Relaxed structures: Na3NbSe4

In Na3NbSe4, every Na atom was replaced by K, Rb or Tl. Each began in the structure of Na3NbSe4, and the atoms and the lattice relaxed within its symmetry.

Na3NbSe4 (I-43m), relaxed in PBEsol (VASP):
{"group": "I-43m", "cell": {"a": 7.352}, "sites": [["Na", "6b", 0, 0, 0.5], ["Nb", "2a", 0, 0, 0], ["Se", "8c", 0.1894, 0.1894, 0.8106]]}

Na3NbSe4 (I-43m), relaxed in r2SCAN (VASP):
{"group": "I-43m", "cell": {"a": 7.445}, "sites": [["Na", "6b", 0, 0, 0.5], ["Nb", "2a", 0, 0, 0], ["Se", "8c", 0.1872, 0.1872, 0.8128]]}

Na3NbSe4 (I-43m), relaxed in r2SCAN-L (VASP):
{"group": "I-43m", "cell": {"a": 7.397}, "sites": [["Na", "6b", 0, 0, 0.5], ["Nb", "2a", 0, 0, 0], ["Se", "8c", 0.1888, 0.1888, 0.8112]]}

Na3NbSe4 (I-43m), relaxed in TPSSh (VASP):
{"group": "I-43m", "cell": {"a": 7.463}, "sites": [["Na", "6b", 0, 0, 0.5], ["Nb", "2a", 0, 0, 0], ["Se", "8c", 0.187, 0.187, 0.813]]}

Na3NbSe4 (I-43m), relaxed in LDA (SIESTA):
{"group": "I-43m", "cell": {"a": 7.205}, "sites": [["Na", "6b", 0, 0, 0.5], ["Nb", "2a", 0, 0, 0], ["Se", "8c", 0.193, 0.193, 0.807]]}

K3NbSe4 (I-43m), unstable to distortion according to a learned potential, relaxed in r2SCAN (VASP):
{"group": "I-43m", "cell": {"a": 8.039}, "sites": [["K", "6b", 0, 0, 0.5], ["Nb", "2a", 0, 0, 0], ["Se", "8c", 0.1736, 0.1736, 0.8264]]}

K3NbSe4 (I-43m), unstable to distortion according to a learned potential, relaxed in r2SCAN-L (VASP):
{"group": "I-43m", "cell": {"a": 7.999}, "sites": [["K", "6b", 0, 0, 0.5], ["Nb", "2a", 0, 0, 0], ["Se", "8c", 0.1748, 0.1748, 0.8252]]}

K3NbSe4 (I-43m), unstable to distortion according to a learned potential, relaxed in TPSSh (VASP):
{"group": "I-43m", "cell": {"a": 8.12}, "sites": [["K", "6b", 0, 0, 0.5], ["Nb", "2a", 0, 0, 0], ["Se", "8c", 0.1718, 0.1718, 0.8282]]}

K3NbSe4 (I-43m), unstable to distortion according to a learned potential, relaxed in HSE06 (VASP):
{"group": "I-43m", "cell": {"a": 8.098}, "sites": [["K", "6b", 0, 0, 0.5], ["Nb", "2a", 0, 0, 0], ["Se", "8c", 0.1713, 0.1713, 0.8287]]}

K3NbSe4 (I-43m), unstable to distortion according to a learned potential, relaxed in LDA (SIESTA):
{"group": "I-43m", "cell": {"a": 7.73}, "sites": [["K", "6b", 0, 0, 0.5], ["Nb", "2a", 0, 0, 0], ["Se", "8c", 0.1796, 0.1796, 0.8204]]}

Rb3NbSe4 (I-43m), unstable to distortion according to a learned potential, relaxed in r2SCAN (VASP):
{"group": "I-43m", "cell": {"a": 8.345}, "sites": [["Nb", "2a", 0, 0, 0], ["Rb", "6b", 0, 0, 0.5], ["Se", "8c", 0.1672, 0.1672, 0.8328]]}

Rb3NbSe4 (I-43m), unstable to distortion according to a learned potential, relaxed in r2SCAN-L (VASP):
{"group": "I-43m", "cell": {"a": 8.287}, "sites": [["Nb", "2a", 0, 0, 0], ["Rb", "6b", 0, 0, 0.5], ["Se", "8c", 0.1688, 0.1688, 0.8312]]}

Rb3NbSe4 (I-43m), unstable to distortion according to a learned potential, relaxed in TPSSh (VASP):
{"group": "I-43m", "cell": {"a": 8.445}, "sites": [["Nb", "2a", 0, 0, 0], ["Rb", "6b", 0, 0, 0.5], ["Se", "8c", 0.1652, 0.1652, 0.8348]]}

Rb3NbSe4 (I-43m), unstable to distortion according to a learned potential, relaxed in HSE06 (VASP):
{"group": "I-43m", "cell": {"a": 8.402}, "sites": [["Nb", "2a", 0, 0, 0], ["Rb", "6b", 0, 0, 0.5], ["Se", "8c", 0.1651, 0.1651, 0.8349]]}

Rb3NbSe4 (I-43m), unstable to distortion according to a learned potential, relaxed in LDA (SIESTA):
{"group": "I-43m", "cell": {"a": 8.008}, "sites": [["Nb", "2a", 0, 0, 0], ["Rb", "6b", 0, 0, 0.5], ["Se", "8c", 0.1733, 0.1733, 0.8267]]}

Tl3NbSe4 (I-43m), relaxed in PBEsol (VASP):
{"group": "I-43m", "cell": {"a": 7.788}, "sites": [["Nb", "2a", 0, 0, 0], ["Se", "8c", 0.1779, 0.1779, 0.8221], ["Tl", "6b", 0, 0, 0.5]]}

Tl3NbSe4 (I-43m), relaxed in r2SCAN (VASP):
{"group": "I-43m", "cell": {"a": 7.957}, "sites": [["Nb", "2a", 0, 0, 0], ["Se", "8c", 0.1747, 0.1747, 0.8253], ["Tl", "6b", 0, 0, 0.5]]}

Tl3NbSe4 (I-43m), relaxed in r2SCAN-L (VASP):
{"group": "I-43m", "cell": {"a": 7.975}, "sites": [["Nb", "2a", 0, 0, 0], ["Se", "8c", 0.1748, 0.1748, 0.8252], ["Tl", "6b", 0, 0, 0.5]]}

Tl3NbSe4 (I-43m), relaxed in TPSSh (VASP):
{"group": "I-43m", "cell": {"a": 7.943}, "sites": [["Nb", "2a", 0, 0, 0], ["Se", "8c", 0.175, 0.175, 0.825], ["Tl", "6b", 0, 0, 0.5]]}

Tl3NbSe4 (I-43m), relaxed in HSE06 (VASP):
{"group": "I-43m", "cell": {"a": 8.002}, "sites": [["Nb", "2a", 0, 0, 0], ["Se", "8c", 0.1727, 0.1727, 0.8273], ["Tl", "6b", 0, 0, 0.5]]}

Tl3NbSe4 (I-43m), relaxed in LDA (SIESTA):
{"group": "I-43m", "cell": {"a": 7.679}, "sites": [["Nb", "2a", 0, 0, 0], ["Se", "8c", 0.1802, 0.1802, 0.8198], ["Tl", "6b", 0, 0, 0.5]]}
